Relaxed surfaces of Co3Si (Cmcm)

Miller indices refer to the conventional cell with roughly a = 6.2 Å, b = 7.4 Å, c = 3.7 Å. A slab's termination, or an adsorbate's site, needn't be the most stable one. Unless it was free, the lattice is the bulk crystal's, which may come from another functional.

A (110) slab (18 Co and 6 Si atoms, net moment 22.3 μB), relaxed in r2SCAN:
24
Lattice="3.6837 0 0 0 4.8089 0 0 0 27.2996" pbc="T T F"
Co 0.921 2.642 7.139
Si 0.921 0.246 7.372
Co 2.763 3.843 8.193
Co 2.763 1.419 8.341
Co 0.921 2.56 9.415
Co 0.921 0.209 9.732
Si 2.763 3.895 10.525
Co 2.763 1.542 10.792
Co 0.921 3.268 11.751
Si 0.921 0.925 12.06
Co 2.763 4.619 12.878
Co 2.763 2.252 13.163
Co 0.921 3.381 14.137
Co 0.921 1.013 14.421
Si 2.763 4.707 15.24
Co 2.763 2.364 15.549
Co 0.921 4.091 16.507
Si 0.921 1.737 16.774
Co 2.763 0.615 17.567
Co 2.763 3.073 17.884
Co 0.921 4.214 18.958
Co 0.921 1.789 19.106
Si 2.763 0.578 19.928
Co 2.763 2.991 20.161

A (221) slab (36 Co and 12 Si atoms, net moment 46.2 μB), relaxed in r2SCAN:
48
Lattice="4.8089 0 0 0.8237 8.7594 0 0 0 24.2729" pbc="T T F"
Co 2.323 6.133 7.035
Si 1.809 8.363 7.017
Co 1.065 3.878 7.118
Co 2.331 1.698 7.198
Si 4.707 5.881 7.246
Co 4.186 8.162 7.174
Co 4.695 1.618 7.299
Co 3.477 3.85 7.264
Co 2.267 4.88 9.041
Co 1.023 7.071 8.992
Co 1.619 0.481 9.078
Si 0.917 2.689 9.069
Si 3.975 0.338 9.229
Co 3.399 6.937 9.176
Co 3.298 2.568 9.255
Co 4.634 4.713 9.329
Co 0.198 1.451 10.988
Co 1.577 3.622 11.043
Si 0.916 5.824 11.006
Co 2.241 7.96 11.04
Co 2.578 1.3 11.235
Co 3.278 5.683 11.239
Si 3.926 3.467 11.305
Co 4.605 7.846 11.254
Si 0.06 0.167 12.968
Co 1.407 2.334 13.038
Co 5.012 4.547 13.018
Co 1.531 6.711 13.033
Co 2.409 0.012 13.23
Co 2.568 4.433 13.233
Co 3.787 2.183 13.285
Si 3.893 6.569 13.267
Co 4.984 7.68 14.944
Co 0.687 1.066 15.018
Si 4.819 3.296 15.044
Co 1.41 5.456 15.097
Si 3.068 0.945 15.204
Co 2.366 3.153 15.195
Co 2.542 7.514 15.232
Co 3.786 5.322 15.281
Co 4.1 2.016 16.974
Si 4.911 6.512 17.027
Co 1.332 8.544 17.009
Co 1.654 1.936 17.075
Co 0.622 4.231 17.098
Co 2.485 6.261 17.238
Co 3.744 8.516 17.155
Si 2.999 4.03 17.256

A (010) slab (18 Co and 6 Si atoms, net moment 22.5 μB), relaxed in r2SCAN:
24
Lattice="3.6837 0 0 0 6.1911 0 0 0 23.7424" pbc="T T F"
Si 2.763 0 7.136
Co 0.921 1.344 7.331
Co 0.921 4.847 7.331
Co 2.763 3.096 7.352
Co 0.921 3.096 8.896
Co 2.763 1.4 9.087
Co 2.763 4.791 9.087
Si 0.921 0 9.369
Si 2.763 3.096 10.726
Co 0.921 1.739 10.984
Co 0.921 4.452 10.984
Co 2.763 0 11.12
Co 0.921 0 12.622
Co 2.763 1.739 12.758
Co 2.763 4.452 12.758
Si 0.921 3.096 13.016
Si 2.763 0 14.373
Co 0.921 1.4 14.655
Co 0.921 4.791 14.655
Co 2.763 3.096 14.846
Co 2.763 1.344 16.411
Co 0.921 3.096 16.39
Co 2.763 4.847 16.411
Si 0.921 0 16.606

A (001) slab (18 Co and 6 Si atoms, net moment 24.8 μB), relaxed in r2SCAN:
24
Lattice="4.8089 0 0 -0.8237 4.7379 0 0 0 23.2293" pbc="T T F"
Si -0.079 4.111 6.926
Co 0.257 1.736 6.995
Co 2.319 4.187 6.995
Co 2.664 1.804 7.107
Co 1.572 0.483 8.844
Si 3.98 0.697 8.818
Co 3.779 3.106 8.844
Co 1.394 2.873 8.855
Co 0.196 1.602 10.692
Co 2.567 1.886 10.688
Si 0.079 3.979 10.698
Co 2.44 4.27 10.692
Co 1.545 0.468 12.537
Si 3.907 0.759 12.532
Co 1.418 2.852 12.541
Co 3.789 3.135 12.537
Co 0.206 1.632 14.385
Co 2.591 1.865 14.375
Si 0.005 4.041 14.411
Co 2.413 4.255 14.385
Co 1.321 2.934 16.122
Co 1.667 0.551 16.235
Co 3.728 3.002 16.235
Si 4.064 0.627 16.304
